Relaxed point defects in Sc2S3 (Fddd)

Each is one defect in a periodic cell, named by the atoms that it adds and removes. Nearby atoms may have rearranged, and its site needn't be the most stable one. Unless it was free, the lattice is the bulk crystal's, which may come from another functional.

One S vacancy (S35Sc24, charge +2), loosely relaxed in r2SCAN:
59
Lattice="10.4178 0 0 5.2089 0 -11.059 5.2089 11.1211 0" pbc="T T T"
Sc 6.533 0.73 -10.379
Sc 11.691 4.728 -10.196
S 14.451 0.906 -10.109
S 14.268 4.691 -10.086
S 14.364 8.305 -10.089
Sc 16.926 8.345 -10.126
S 9.077 8.417 -10.077
S 8.991 1.08 -10.003
S 9.131 4.55 -10.028
Sc 14.12 2.804 -8.418
S 11.718 2.859 -8.302
Sc 9.122 6.514 -8.341
S 11.724 6.453 -8.299
Sc 14.328 6.519 -8.257
S 16.932 6.536 -8.303
Sc 9.108 10.211 -8.262
Sc 14.333 10.201 -8.335
S 16.931 10.162 -8.297
S 11.721 10.396 -8.301
Sc 9.316 2.812 -8.181
S 4.027 1.081 -6.59
S 14.306 4.549 -6.576
S 8.983 0.904 -6.496
S 9.171 4.691 -6.508
S 9.068 8.306 -6.515
Sc 16.925 8.339 -6.474
S 14.358 8.417 -6.515
Sc 11.747 4.724 -6.406
Sc 6.486 0.731 -6.222
S 6.485 2.686 -4.574
Sc 3.923 2.802 -4.612
S 11.78 2.859 -4.571
S 6.569 6.519 -4.594
Sc 9.126 6.502 -4.61
S 16.891 10.134 -4.59
Sc 14.354 10.165 -4.594
S 11.693 6.437 -4.54
S 11.757 10.191 -4.485
Sc 11.716 0.931 -2.893
S 9.109 0.841 -2.766
S 3.9 1.001 -2.772
S 3.901 4.576 -2.766
Sc 6.517 4.619 -2.84
S 9.11 4.703 -2.774
Sc 6.503 8.299 -2.789
S 9.107 8.276 -2.769
Sc 11.712 8.292 -2.755
S 14.316 8.382 -2.773
Sc 6.504 0.941 -2.65
Sc 11.703 4.629 -2.703
S 6.479 10.189 -1.052
S 11.752 2.686 -0.976
S 6.459 2.859 -0.963
S 6.544 6.437 -1.011
S 11.761 10.133 -0.96
Sc 3.898 2.796 -0.925
Sc 9.114 6.497 -0.932
S 11.67 6.52 -0.941
Sc 14.299 10.159 -0.945

One Sc vacancy (S36Sc23, charge -3), relaxed in r2SCAN:
59
Lattice="10.4178 0 0 5.2089 0 -11.059 5.2089 11.1211 0" pbc="T T T"
Sc 11.685 4.617 -10.193
Sc 16.963 8.362 -10.194
Sc 6.515 0.924 -10.149
S 14.373 0.876 -10.07
S 9.075 0.975 -10.065
S 9.129 4.565 -10.08
S 14.268 4.699 -10.078
S 14.379 8.272 -10.083
S 9.101 8.406 -10.07
Sc 9.118 6.479 -8.373
S 6.509 2.693 -8.29
Sc 14.332 2.781 -8.34
S 11.714 2.852 -8.291
S 11.718 6.43 -8.292
S 16.936 6.544 -8.298
S 16.943 10.122 -8.285
Sc 14.326 10.185 -8.339
S 11.73 10.275 -8.296
Sc 9.098 2.791 -8.248
Sc 14.326 6.487 -8.242
Sc 9.14 10.189 -8.246
S 9.076 0.875 -6.523
S 3.943 0.978 -6.517
S 14.257 4.576 -6.527
S 9.155 4.7 -6.51
S 9.07 8.268 -6.516
S 14.386 8.394 -6.525
Sc 11.72 4.642 -6.442
Sc 16.923 8.328 -6.441
Sc 6.511 0.923 -6.314
S 6.428 2.82 -4.658
S 11.81 10.152 -4.653
Sc 3.947 2.722 -4.564
S 11.771 2.871 -4.565
Sc 9.121 6.486 -4.604
S 16.884 10.103 -4.572
Sc 14.291 10.255 -4.564
S 11.67 6.423 -4.545
S 6.572 6.551 -4.54
S 9.194 0.874 -2.792
Sc 11.722 0.919 -2.817
S 3.83 0.972 -2.798
Sc 6.51 4.502 -2.823
S 3.905 4.558 -2.759
S 9.123 4.7 -2.767
S 9.098 8.272 -2.765
S 14.317 8.414 -2.764
Sc 11.712 8.468 -2.823
Sc 11.732 4.635 -2.712
Sc 6.489 8.346 -2.712
Sc 3.981 2.677 -0.998
S 11.793 2.732 -0.962
S 6.568 6.43 -1.002
S 11.665 6.546 -0.997
S 6.443 10.239 -0.951
Sc 14.256 10.288 -0.994
S 6.466 2.888 -0.929
Sc 9.118 6.484 -0.928
S 11.769 10.088 -0.936

One Sc vacancy (S36Sc23, charge -2, atomic moments summing to 0.6 μB), loosely relaxed in r2SCAN:
59
Lattice="10.4178 0 0 5.2089 0 -11.059 5.2089 11.1211 0" pbc="T T T"
Sc 11.697 4.62 -10.188
Sc 16.959 8.366 -10.19
Sc 6.515 0.929 -10.144
S 14.374 0.872 -10.079
S 9.076 0.978 -10.069
S 9.136 4.563 -10.083
S 14.276 4.697 -10.073
S 14.377 8.273 -10.087
S 9.102 8.408 -10.075
Sc 9.118 6.482 -8.372
S 6.51 2.708 -8.287
Sc 14.328 2.776 -8.345
S 11.718 2.854 -8.291
S 11.716 6.425 -8.291
S 16.937 6.544 -8.301
S 16.941 10.123 -8.286
Sc 14.332 10.184 -8.346
S 11.732 10.262 -8.308
Sc 9.106 2.786 -8.248
Sc 14.331 6.493 -8.247
Sc 9.133 10.19 -8.249
S 9.072 0.868 -6.522
S 3.939 0.977 -6.517
S 14.262 4.574 -6.524
S 9.144 4.693 -6.507
S 9.069 8.269 -6.511
S 14.378 8.394 -6.52
Sc 6.506 0.901 -6.362
Sc 11.715 4.642 -6.439
Sc 16.92 8.327 -6.446
Sc 3.896 2.735 -4.583
S 6.42 2.766 -4.616
S 11.744 2.873 -4.563
Sc 9.123 6.484 -4.603
S 16.91 10.1 -4.572
S 11.819 10.195 -4.629
Sc 14.328 10.238 -4.577
S 11.672 6.434 -4.545
S 6.572 6.536 -4.545
S 9.193 0.868 -2.807
Sc 11.722 0.915 -2.823
S 3.852 0.991 -2.816
S 3.906 4.56 -2.766
Sc 6.509 4.552 -2.783
S 9.124 4.698 -2.762
S 9.097 8.27 -2.763
Sc 11.712 8.445 -2.803
S 14.319 8.409 -2.767
Sc 11.732 4.641 -2.708
Sc 6.489 8.343 -2.711
Sc 3.977 2.699 -0.98
S 11.792 2.721 -0.973
S 6.56 6.446 -0.985
S 11.663 6.542 -0.985
S 6.451 10.25 -0.961
Sc 14.256 10.271 -0.987
S 6.468 2.885 -0.943
Sc 9.114 6.483 -0.924
S 11.763 10.096 -0.946

One interstitial S atom (S37Sc24, charge -2), relaxed in r2SCAN:
61
Lattice="10.4178 0 0 5.2089 0 -11.059 5.2089 11.1211 0" pbc="T T T"
S 14.741 8.604 -10.17
S 14.412 0.821 -10.096
Sc 6.55 0.891 -10.139
S 9.107 1.025 -10.085
S 9.154 4.612 -10.079
S 14.303 4.664 -10.083
Sc 11.715 4.905 -10.127
S 12.44 7.308 -10.149
Sc 17.101 8.286 -10.124
S 9.207 8.373 -10.052
Sc 14.296 2.799 -8.374
Sc 14.1 6.649 -8.394
Sc 14.49 10.259 -8.352
S 6.515 2.685 -8.315
Sc 9.122 2.808 -8.253
S 11.707 2.86 -8.35
S 16.912 6.539 -8.298
S 17.063 10.145 -8.252
S 11.803 10.242 -8.31
Sc 9.068 6.423 -8.249
Sc 9.192 10.157 -8.242
S 11.567 6.343 -7.825
Sc 6.522 0.889 -6.489
S 9.092 0.897 -6.497
S 3.969 0.963 -6.532
S 14.25 4.534 -6.522
S 9.072 8.268 -6.468
Sc 16.94 8.306 -6.474
S 14.385 8.449 -6.544
Sc 11.697 4.457 -6.368
S 9.086 4.593 -6.438
S 6.583 6.5 -4.657
S 6.458 2.631 -4.617
Sc 3.902 2.749 -4.64
Sc 9.131 6.457 -4.591
S 16.887 10.127 -4.58
Sc 14.337 10.199 -4.626
S 11.751 2.76 -4.478
S 11.675 6.365 -4.481
S 11.784 10.241 -4.549
Sc 6.568 4.505 -2.934
S 9.14 0.84 -2.755
Sc 11.747 0.869 -2.793
S 3.927 0.964 -2.757
S 3.874 4.508 -2.811
Sc 6.479 8.279 -2.809
S 9.077 8.283 -2.789
Sc 11.705 8.297 -2.805
S 14.305 8.387 -2.816
Sc 6.532 0.915 -2.688
Sc 11.69 4.612 -2.656
S 9.107 4.709 -2.726
S 6.303 6.27 -1.356
S 11.795 2.675 -0.96
S 6.487 2.836 -0.985
S 11.616 6.543 -0.963
S 11.845 10.118 -1.001
S 6.498 10.208 -0.995
Sc 3.953 2.795 -0.935
Sc 14.37 10.145 -0.92
Sc 8.94 6.621 -0.818

One interstitial Sc atom (S36Sc25, charge +3), loosely relaxed in r2SCAN:
61
Lattice="10.4178 0 0 5.2089 0 -11.059 5.2089 11.1211 0" pbc="T T T"
Sc 16.948 8.311 -10.196
S 14.397 0.829 -10.077
Sc 6.533 0.993 -10.143
S 9.09 0.955 -10.075
S 9.19 4.534 -10.083
Sc 11.749 4.507 -10.144
S 14.301 4.665 -10.067
Sc 11.737 8.307 -10.141
S 14.33 8.25 -10.088
S 9.149 8.362 -10.081
S 11.728 6.45 -8.351
S 11.761 10.173 -8.355
S 6.537 2.679 -8.265
Sc 14.351 2.743 -8.349
S 11.748 2.817 -8.271
Sc 9.057 6.377 -8.306
S 16.935 6.53 -8.345
S 16.97 10.085 -8.34
Sc 14.429 10.223 -8.305
Sc 9.142 2.747 -8.245
Sc 14.399 6.406 -8.188
Sc 9.088 10.217 -8.188
S 9.086 0.842 -6.497
S 3.987 0.956 -6.494
S 14.284 4.537 -6.498
S 9.185 4.647 -6.493
S 9.078 8.233 -6.535
Sc 16.946 8.306 -6.455
S 14.397 8.38 -6.527
Sc 6.537 0.924 -6.396
Sc 11.736 4.57 -6.398
Sc 3.938 2.749 -4.597
S 6.499 2.694 -4.562
S 11.792 2.805 -4.554
S 11.708 6.385 -4.568
S 6.575 6.497 -4.569
Sc 9.147 6.461 -4.612
S 16.921 10.117 -4.576
S 11.79 10.231 -4.56
Sc 14.351 10.158 -4.609
Sc 11.758 0.919 -2.863
Sc 6.512 4.565 -2.865
Sc 11.736 8.299 -2.851
S 9.152 0.843 -2.765
S 3.918 0.948 -2.765
S 3.931 4.544 -2.757
S 9.114 4.65 -2.773
S 9.128 8.227 -2.757
Sc 6.526 8.313 -2.82
S 14.344 8.384 -2.765
Sc 6.516 0.9 -2.721
Sc 11.754 4.61 -2.719
S 11.781 2.674 -1.005
S 6.497 2.823 -0.995
Sc 9.191 6.387 -0.968
S 11.718 6.522 -0.968
S 11.776 10.095 -0.981
Sc 14.304 10.217 -0.969
Sc 3.931 2.741 -0.92
S 6.579 6.463 -0.926
S 6.498 10.157 -0.92

One interstitial Sc atom (S36Sc25, charge +2, atomic moments summing to 0.6 μB), loosely relaxed in r2SCAN:
61
Lattice="10.4178 0 0 5.2089 0 -11.059 5.2089 11.1211 0" pbc="T T T"
Sc 16.941 8.32 -10.183
S 14.396 0.83 -10.083
Sc 6.531 0.984 -10.138
S 9.091 0.956 -10.08
S 9.184 4.531 -10.084
Sc 11.743 4.52 -10.147
S 14.297 4.66 -10.067
Sc 11.75 8.311 -10.137
S 14.339 8.251 -10.092
S 9.149 8.35 -10.091
S 6.534 2.677 -8.267
Sc 14.348 2.735 -8.346
S 11.745 2.825 -8.276
Sc 9.061 6.386 -8.316
S 11.729 6.449 -8.343
S 16.937 6.53 -8.339
S 16.968 10.096 -8.315
S 11.755 10.175 -8.343
Sc 14.417 10.206 -8.323
Sc 9.139 2.742 -8.24
Sc 14.399 6.414 -8.196
Sc 9.095 10.202 -8.206
S 9.088 0.84 -6.501
S 3.967 0.957 -6.498
S 14.288 4.544 -6.504
S 9.183 4.652 -6.499
S 9.081 8.234 -6.535
Sc 16.944 8.308 -6.46
S 14.39 8.376 -6.526
Sc 6.524 0.907 -6.409
Sc 11.735 4.569 -6.396
S 6.506 2.689 -4.558
Sc 3.944 2.752 -4.601
S 11.789 2.807 -4.554
S 11.706 6.388 -4.567
S 6.571 6.5 -4.57
Sc 9.143 6.464 -4.61
S 16.922 10.111 -4.567
S 11.788 10.229 -4.561
Sc 14.352 10.164 -4.617
Sc 11.763 0.924 -2.869
Sc 6.522 4.576 -2.856
S 9.158 0.833 -2.758
S 3.924 0.947 -2.768
S 3.936 4.543 -2.757
S 9.126 4.658 -2.776
S 9.134 8.232 -2.756
Sc 6.534 8.305 -2.811
Sc 11.744 8.3 -2.842
S 14.352 8.385 -2.77
Sc 6.523 0.898 -2.721
Sc 11.753 4.617 -2.708
S 11.779 2.668 -0.999
S 6.498 2.822 -0.991
S 11.722 6.524 -0.975
S 11.772 10.099 -0.98
Sc 14.303 10.204 -0.958
Sc 3.93 2.744 -0.926
Sc 9.183 6.401 -0.948
S 6.565 6.455 -0.93
S 6.498 10.157 -0.923

S in place of one Sc atom (S37Sc23, charge +1), loosely relaxed in r2SCAN:
60
Lattice="10.4178 0 0 5.2089 0 -11.059 5.2089 11.1211 0" pbc="T T T"
Sc 11.709 4.672 -10.169
Sc 16.939 8.311 -10.167
S 14.534 0.873 -10.052
S 9.16 4.568 -10.075
S 14.27 4.69 -10.08
S 14.377 8.29 -10.088
S 9.072 8.411 -10.064
S 8.915 0.991 -10.042
S 6.507 0.936 -9.837
S 6.502 2.589 -8.473
S 11.734 10.399 -8.472
Sc 9.119 6.481 -8.358
Sc 14.427 10.185 -8.351
S 11.715 2.83 -8.321
Sc 14.229 2.794 -8.347
S 11.724 6.434 -8.288
Sc 14.327 6.493 -8.261
S 16.933 6.543 -8.293
S 16.942 10.156 -8.317
Sc 9.2 2.802 -8.226
Sc 9.037 10.187 -8.222
S 9.047 0.867 -6.514
S 3.965 0.994 -6.51
S 14.292 4.557 -6.534
S 9.144 4.682 -6.513
S 9.075 8.295 -6.52
S 14.344 8.424 -6.533
Sc 11.718 4.656 -6.421
Sc 16.917 8.322 -6.424
Sc 6.507 0.928 -6.338
S 6.476 2.728 -4.579
Sc 3.895 2.778 -4.602
S 11.769 2.838 -4.567
S 11.678 6.429 -4.565
Sc 9.123 6.492 -4.596
S 6.565 6.554 -4.56
S 16.893 10.145 -4.575
Sc 14.352 10.205 -4.605
S 11.768 10.251 -4.575
S 9.103 0.865 -2.763
Sc 11.717 0.921 -2.767
S 3.911 0.993 -2.768
S 3.903 4.583 -2.781
Sc 6.501 4.645 -2.815
S 9.098 4.698 -2.772
S 9.12 8.28 -2.765
Sc 11.721 8.326 -2.814
S 14.315 8.396 -2.788
Sc 6.508 0.933 -2.69
Sc 11.704 4.608 -2.71
Sc 6.515 8.382 -2.709
S 11.759 2.743 -0.995
Sc 3.852 2.801 -0.953
S 6.434 2.839 -0.969
S 6.554 6.436 -0.989
S 11.678 6.547 -0.978
S 11.796 10.139 -0.977
S 6.47 10.241 -0.989
Sc 14.379 10.171 -0.955
Sc 9.118 6.485 -0.931

S in place of one Sc atom (S37Sc23, charge -1), loosely relaxed in r2SCAN:
60
Lattice="10.4178 0 0 5.2089 0 -11.059 5.2089 11.1211 0" pbc="T T T"
Sc 16.94 8.307 -10.181
S 14.21 0.798 -10.127
S 9.183 4.593 -10.089
Sc 11.753 4.581 -10.116
S 14.334 4.686 -10.107
S 14.381 8.283 -10.122
S 8.998 1.04 -10.045
S 9.084 8.427 -10.035
S 5.834 0.951 -9.777
Sc 14.348 10.271 -8.474
Sc 14.673 2.779 -8.395
Sc 9.153 6.469 -8.356
S 11.569 10.506 -8.427
S 11.801 2.847 -8.296
S 11.756 6.439 -8.323
Sc 14.336 6.481 -8.268
S 16.945 6.565 -8.322
S 16.896 10.129 -8.325
Sc 9.13 2.783 -8.242
Sc 8.965 10.168 -8.14
S 6.696 3.129 -7.742
S 14.311 8.446 -6.602
S 9.101 0.837 -6.532
S 4.005 1.044 -6.529
Sc 11.783 4.611 -6.486
S 14.326 4.596 -6.522
S 9.261 4.744 -6.497
S 9.049 8.291 -6.505
Sc 6.568 1.083 -6.368
Sc 16.876 8.296 -6.44
Sc 14.32 10.186 -4.664
Sc 3.912 2.809 -4.59
S 11.798 2.83 -4.59
S 11.696 6.428 -4.579
S 6.576 6.498 -4.598
Sc 9.147 6.457 -4.618
S 16.875 10.115 -4.628
S 11.763 10.275 -4.577
S 6.479 2.715 -4.43
Sc 11.705 8.312 -2.869
S 14.304 8.334 -2.861
S 9.112 0.81 -2.77
Sc 11.722 0.894 -2.781
S 3.904 0.979 -2.77
Sc 6.503 4.624 -2.767
S 9.115 4.689 -2.779
Sc 6.518 8.322 -2.776
S 9.122 8.263 -2.793
Sc 6.494 0.904 -2.663
S 3.916 4.567 -2.743
Sc 11.737 4.596 -2.73
S 11.72 2.751 -1.066
S 6.481 10.136 -1.119
S 6.577 6.418 -0.98
S 11.688 6.548 -1.003
S 11.815 10.091 -0.995
Sc 14.409 10.056 -1.03
Sc 3.814 2.735 -0.871
S 6.437 2.816 -0.936
Sc 9.126 6.477 -0.944

S in place of one Sc atom (S37Sc23, charge -3), relaxed in r2SCAN:
60
Lattice="10.4178 0 0 5.2089 0 -11.059 5.2089 11.1211 0" pbc="T T T"
S 15.143 1.481 -10.657
S 9.159 1.006 -10.062
S 9.186 4.589 -10.098
Sc 11.745 4.624 -10.125
S 14.296 4.749 -10.087
S 14.405 8.275 -10.111
S 9.126 8.403 -10.067
Sc 16.967 8.369 -10.138
S 13.421 0.648 -9.788
Sc 14.505 2.693 -8.473
Sc 9.146 6.476 -8.355
Sc 14.211 10.235 -8.426
Sc 9.08 2.74 -8.284
S 11.742 2.922 -8.264
S 11.751 6.447 -8.307
S 16.959 6.54 -8.326
Sc 14.348 6.491 -8.24
S 16.885 10.047 -8.237
Sc 9.216 10.14 -8.164
S 11.698 10.219 -8.198
S 6.588 2.858 -8.071
S 14.321 4.571 -6.553
S 9.108 0.843 -6.527
Sc 6.554 0.943 -6.514
S 4.007 1.004 -6.505
Sc 11.769 4.642 -6.461
S 9.22 4.72 -6.508
S 9.056 8.238 -6.481
S 14.362 8.384 -6.515
Sc 16.913 8.3 -6.445
Sc 3.978 2.805 -4.634
S 11.844 2.849 -4.587
S 11.716 6.448 -4.57
S 6.593 6.514 -4.552
Sc 9.152 6.466 -4.607
S 16.906 10.114 -4.596
Sc 14.347 10.179 -4.624
S 6.522 2.717 -4.515
S 11.802 10.259 -4.535
S 9.161 0.871 -2.836
Sc 11.79 0.901 -2.786
S 3.968 0.99 -2.794
S 3.972 4.564 -2.766
Sc 6.54 4.62 -2.808
S 9.159 4.694 -2.768
S 9.154 8.263 -2.782
Sc 11.775 8.345 -2.827
Sc 6.563 0.919 -2.708
Sc 11.8 4.629 -2.731
Sc 6.499 8.365 -2.705
S 14.351 8.455 -2.731
S 11.865 2.783 -1.101
S 6.563 10.202 -1.075
S 6.515 2.845 -0.967
S 6.592 6.416 -0.984
S 11.714 6.561 -0.981
S 11.821 10.11 -1.014
Sc 3.917 2.699 -0.855
Sc 9.15 6.493 -0.934
Sc 14.475 10.382 -0.803

S in place of one Sc atom (S37Sc23, charge -2, atomic moments summing to 0.7 μB), loosely relaxed in r2SCAN:
60
Lattice="10.4178 0 0 5.2089 0 -11.059 5.2089 11.1211 0" pbc="T T T"
S 13.908 0.757 -10.18
S 9.078 1.022 -10.066
S 9.177 4.584 -10.094
Sc 11.736 4.617 -10.137
S 14.302 4.708 -10.106
S 14.388 8.271 -10.12
Sc 16.947 8.348 -10.142
S 9.104 8.386 -10.081
S 5.416 1.389 -9.889
Sc 14.463 2.798 -8.373
Sc 9.148 6.471 -8.353
Sc 14.255 10.259 -8.447
Sc 9.09 2.751 -8.262
S 11.777 2.884 -8.286
S 11.751 6.436 -8.32
Sc 14.346 6.498 -8.255
S 16.951 6.558 -8.32
S 16.937 10.112 -8.307
Sc 9.185 10.184 -8.225
S 11.696 10.214 -8.171
S 6.665 3.014 -7.858
S 14.365 8.412 -6.556
S 9.11 0.84 -6.518
S 3.974 1.008 -6.533
Sc 6.546 0.975 -6.47
Sc 11.76 4.637 -6.469
S 14.311 4.614 -6.502
S 9.232 4.732 -6.502
S 9.061 8.275 -6.516
Sc 16.922 8.347 -6.475
Sc 14.332 10.183 -4.659
Sc 3.933 2.79 -4.605
S 11.808 2.841 -4.592
S 11.693 6.45 -4.586
S 6.581 6.526 -4.586
Sc 9.138 6.472 -4.631
S 16.889 10.131 -4.607
S 6.484 2.702 -4.48
S 11.78 10.272 -4.54
Sc 11.728 8.328 -2.853
S 9.121 0.827 -2.771
Sc 11.727 0.899 -2.781
S 3.913 0.975 -2.778
S 3.927 4.564 -2.764
Sc 6.508 4.625 -2.813
S 9.122 4.698 -2.788
Sc 6.531 8.348 -2.755
S 9.132 8.271 -2.792
S 14.322 8.346 -2.844
Sc 6.509 0.917 -2.685
Sc 11.753 4.632 -2.747
S 11.766 2.782 -1.106
S 6.473 10.177 -1.079
S 6.456 2.846 -0.966
S 6.578 6.421 -0.997
S 11.689 6.557 -0.998
S 11.795 10.089 -1.003
Sc 14.405 10.083 -1.005
Sc 3.851 2.721 -0.869
Sc 9.131 6.483 -0.945

Sc in place of one S atom (S35Sc25, charge +3), relaxed in r2SCAN:
60
Lattice="10.4178 0 0 5.2089 0 -11.059 5.2089 11.1211 0" pbc="T T T"
Sc 6.521 0.788 -10.32
Sc 11.698 4.618 -10.19
Sc 16.924 8.338 -10.226
S 14.409 0.851 -10.131
S 9.027 0.982 -10.089
S 9.138 4.522 -10.071
S 14.263 4.67 -10.094
S 14.375 8.273 -10.127
S 9.06 8.368 -10.125
Sc 14.189 2.714 -8.45
Sc 9.163 6.509 -8.42
S 16.93 10.09 -8.351
Sc 14.323 10.175 -8.359
S 11.723 10.304 -8.351
Sc 9.222 2.703 -8.274
S 11.723 2.834 -8.275
S 11.703 6.377 -8.288
S 16.917 6.441 -8.278
Sc 14.254 6.529 -8.323
Sc 9.12 10.178 -8.281
S 4 1.001 -6.587
S 14.366 4.536 -6.566
S 9.065 8.252 -6.551
S 9.059 0.847 -6.535
S 9.091 4.65 -6.53
S 14.376 8.367 -6.542
Sc 16.934 8.401 -6.484
Sc 6.528 0.811 -6.423
Sc 6.515 4.646 -6.44
Sc 11.709 4.614 -6.421
S 6.485 2.772 -4.655
Sc 3.874 2.703 -4.598
S 11.76 2.818 -4.585
S 6.556 6.439 -4.645
S 11.704 6.394 -4.59
Sc 9.168 6.504 -4.608
S 16.893 10.086 -4.573
S 11.759 10.233 -4.565
Sc 14.326 10.16 -4.643
Sc 11.698 0.901 -2.866
S 9.109 0.836 -2.806
S 3.918 0.956 -2.795
S 3.91 4.527 -2.801
Sc 6.522 4.584 -2.751
S 9.117 4.682 -2.799
S 9.098 8.252 -2.799
Sc 11.73 8.3 -2.844
S 14.326 8.36 -2.811
Sc 6.527 0.882 -2.723
Sc 11.725 4.612 -2.716
Sc 6.499 8.306 -2.734
S 11.758 2.683 -0.998
S 6.468 2.789 -0.985
S 6.543 6.407 -0.998
Sc 9.121 6.456 -0.951
S 11.677 6.525 -0.995
S 11.757 10.116 -1.006
S 6.466 10.186 -1.043
Sc 14.315 10.151 -0.979
Sc 3.898 2.759 -0.944

Sc in place of one S atom (S35Sc25, charge +5), relaxed in r2SCAN:
60
Lattice="10.4178 0 0 5.2089 0 -11.059 5.2089 11.1211 0" pbc="T T T"
Sc 6.537 0.61 -10.297
Sc 16.948 4.804 -10.275
Sc 11.697 4.656 -10.209
S 14.469 0.886 -10.054
Sc 16.917 8.453 -10.093
S 9.061 4.511 -9.971
S 14.384 4.636 -10.049
S 14.369 8.274 -10.036
S 9.057 8.389 -10.046
S 8.968 1.06 -9.928
Sc 14.089 2.68 -8.305
S 11.706 2.841 -8.312
S 11.749 6.387 -8.32
S 16.954 6.44 -8.333
Sc 9.208 6.553 -8.262
Sc 14.314 10.162 -8.28
Sc 14.289 6.514 -8.177
S 16.922 10.119 -8.226
Sc 9.109 10.177 -8.222
S 11.714 10.316 -8.235
Sc 9.332 2.711 -8.048
S 14.316 4.496 -6.552
S 3.999 0.995 -6.508
S 9.184 4.675 -6.487
S 9.07 8.284 -6.459
S 14.38 8.359 -6.46
S 8.989 0.853 -6.423
Sc 11.759 4.673 -6.391
Sc 16.938 8.331 -6.374
Sc 6.479 0.705 -6.189
Sc 3.918 2.757 -4.575
S 11.759 2.79 -4.562
S 6.55 6.481 -4.578
Sc 9.109 6.462 -4.575
S 6.48 2.66 -4.544
S 11.693 6.418 -4.53
Sc 14.339 10.132 -4.548
S 16.888 10.104 -4.54
S 11.746 10.164 -4.458
Sc 11.707 0.868 -2.876
Sc 6.52 4.587 -2.83
Sc 11.708 4.572 -2.816
Sc 6.478 8.249 -2.757
Sc 11.724 8.323 -2.801
S 9.131 0.827 -2.727
S 3.889 0.955 -2.723
S 3.899 4.525 -2.726
S 9.121 4.694 -2.718
S 9.122 8.262 -2.74
S 14.308 8.343 -2.727
Sc 6.533 0.912 -2.639
S 6.521 6.393 -0.953
S 6.482 10.156 -1.041
Sc 3.932 2.707 -0.932
S 6.469 2.822 -0.923
Sc 9.038 6.543 -0.942
S 11.685 6.49 -0.931
S 11.751 10.106 -0.948
Sc 14.304 10.139 -0.913
S 11.743 2.776 -0.814

Sc in place of one S atom (S35Sc25, charge +4, atomic moments summing to 0.4 μB), relaxed in r2SCAN:
60
Lattice="10.4178 0 0 5.2089 0 -11.059 5.2089 11.1211 0" pbc="T T T"
Sc 6.529 0.753 -10.35
Sc 11.691 4.64 -10.194
Sc 16.923 8.334 -10.23
S 14.426 0.854 -10.148
S 9.027 0.984 -10.088
S 9.131 4.513 -10.057
S 14.262 4.671 -10.098
S 14.372 8.274 -10.126
S 9.059 8.368 -10.125
Sc 14.16 2.71 -8.485
Sc 9.161 6.514 -8.422
S 16.934 10.095 -8.356
Sc 14.326 10.173 -8.366
S 11.724 10.305 -8.351
Sc 9.271 2.694 -8.281
S 11.725 2.832 -8.281
S 11.7 6.383 -8.282
S 16.911 6.442 -8.275
Sc 14.246 6.536 -8.324
Sc 9.122 10.176 -8.292
S 4.012 1.022 -6.611
S 14.373 4.519 -6.591
S 9.069 8.262 -6.558
S 9.029 0.861 -6.536
S 9.092 4.644 -6.537
S 14.381 8.375 -6.546
Sc 16.937 8.417 -6.489
Sc 6.511 0.742 -6.379
Sc 11.728 4.636 -6.406
Sc 6.514 4.689 -6.413
S 6.479 2.775 -4.668
Sc 3.869 2.705 -4.599
S 11.757 2.823 -4.599
S 6.545 6.444 -4.637
S 11.695 6.396 -4.587
Sc 9.168 6.526 -4.601
S 16.89 10.093 -4.576
Sc 14.328 10.154 -4.638
S 11.75 10.212 -4.544
Sc 11.702 0.91 -2.878
S 9.108 0.829 -2.803
S 3.924 0.957 -2.799
S 3.918 4.524 -2.801
S 9.12 4.69 -2.804
S 9.102 8.259 -2.798
Sc 11.737 8.291 -2.817
S 14.331 8.356 -2.811
Sc 6.528 0.879 -2.697
Sc 6.526 4.584 -2.73
Sc 11.723 4.595 -2.709
Sc 6.499 8.309 -2.735
S 6.48 10.176 -1.052
S 11.75 2.671 -0.989
S 6.469 2.789 -0.98
S 6.538 6.414 -0.994
Sc 9.118 6.462 -0.954
S 11.675 6.508 -0.986
S 11.758 10.117 -1.002
Sc 14.313 10.142 -0.977
Sc 3.891 2.756 -0.946
